Relaxed structures: Ca2Al2Te5

In Ca2Al2Te5, every Ca atom was replaced by Mg, Zn, Sr or Cd. Each began in the structure of Ca2Al2Te5, and the atoms and the lattice relaxed within its symmetry.

Ca2Al2Te5 (P-3m1), relaxed in r2SCAN+D3(BJ) (VASP):
{"group": "P-3m1", "cell": {"a": 4.322, "c": 18.164}, "sites": [["Al", "2d", "1/3", "2/3", 0.6596], ["Ca", "2d", "1/3", "2/3", 0.104], ["Te", "1a", 0, 0, 0], ["Te", "2d", "1/3", "2/3", 0.4023], ["Te", "2d", "1/3", "2/3", 0.7974]]}

Mg2Al2Te5 (P-3m1), relaxed in rev-vdW-DF2 (VASP):
{"group": "P-3m1", "cell": {"a": 4.233, "c": 17.45}, "sites": [["Al", "2d", "1/3", "2/3", 0.6684], ["Mg", "2d", "1/3", "2/3", 0.0994], ["Te", "1a", 0, 0, 0], ["Te", "2d", "1/3", "2/3", 0.4006], ["Te", "2d", "1/3", "2/3", 0.814]]}

Zn2Al2Te5 (P-3m1), unstable to distortion according to a learned potential, relaxed in rev-vdW-DF2 (VASP):
{"group": "P-3m1", "cell": {"a": 4.158, "c": 17.283}, "sites": [["Al", "2d", "1/3", "2/3", 0.672], ["Te", "1a", 0, 0, 0], ["Te", "2d", "1/3", "2/3", 0.3998], ["Te", "2d", "1/3", "2/3", 0.8203], ["Zn", "2d", "1/3", "2/3", 0.0981]]}

Sr2Al2Te5 (P-3m1), relaxed in rev-vdW-DF2 (VASP):
{"group": "P-3m1", "cell": {"a": 4.431, "c": 18.606}, "sites": [["Al", "2d", "1/3", "2/3", 0.6511], ["Sr", "2d", "1/3", "2/3", 0.1089], ["Te", "1a", 0, 0, 0], ["Te", "2d", "1/3", "2/3", 0.4088], ["Te", "2d", "1/3", "2/3", 0.7869]]}

Cd2Al2Te5 (P-3m1), relaxed in rev-vdW-DF2 (VASP):
{"group": "P-3m1", "cell": {"a": 4.28, "c": 17.629}, "sites": [["Al", "2d", "1/3", "2/3", 0.664], ["Cd", "2d", "1/3", "2/3", 0.1013], ["Te", "1a", 0, 0, 0], ["Te", "2d", "1/3", "2/3", 0.4031], ["Te", "2d", "1/3", "2/3", 0.8087]]}

Sr2Al2Te5 (P-3m1), held on the lattice of Ca2Al2Te5, relaxed in r2SCAN+D3(BJ) (VASP):
{"group": "P-3m1", "cell": {"a": 4.323, "c": 18.163}, "sites": [["Al", "2d", "1/3", "2/3", 0.646], ["Sr", "2d", "1/3", "2/3", 0.1108], ["Te", "1a", 0, 0, 0], ["Te", "2d", "1/3", "2/3", 0.4136], ["Te", "2d", "1/3", "2/3", 0.7823]]}

Sr2Al2Te5 (P-3m1), held on the lattice of Ca2Al2Te5, relaxed in rev-vdW-DF2 (VASP):
{"group": "P-3m1", "cell": {"a": 4.339, "c": 18.124}, "sites": [["Al", "2d", "1/3", "2/3", 0.6455], ["Sr", "2d", "1/3", "2/3", 0.1104], ["Te", "1a", 0, 0, 0], ["Te", "2d", "1/3", "2/3", 0.4159], ["Te", "2d", "1/3", "2/3", 0.7833]]}
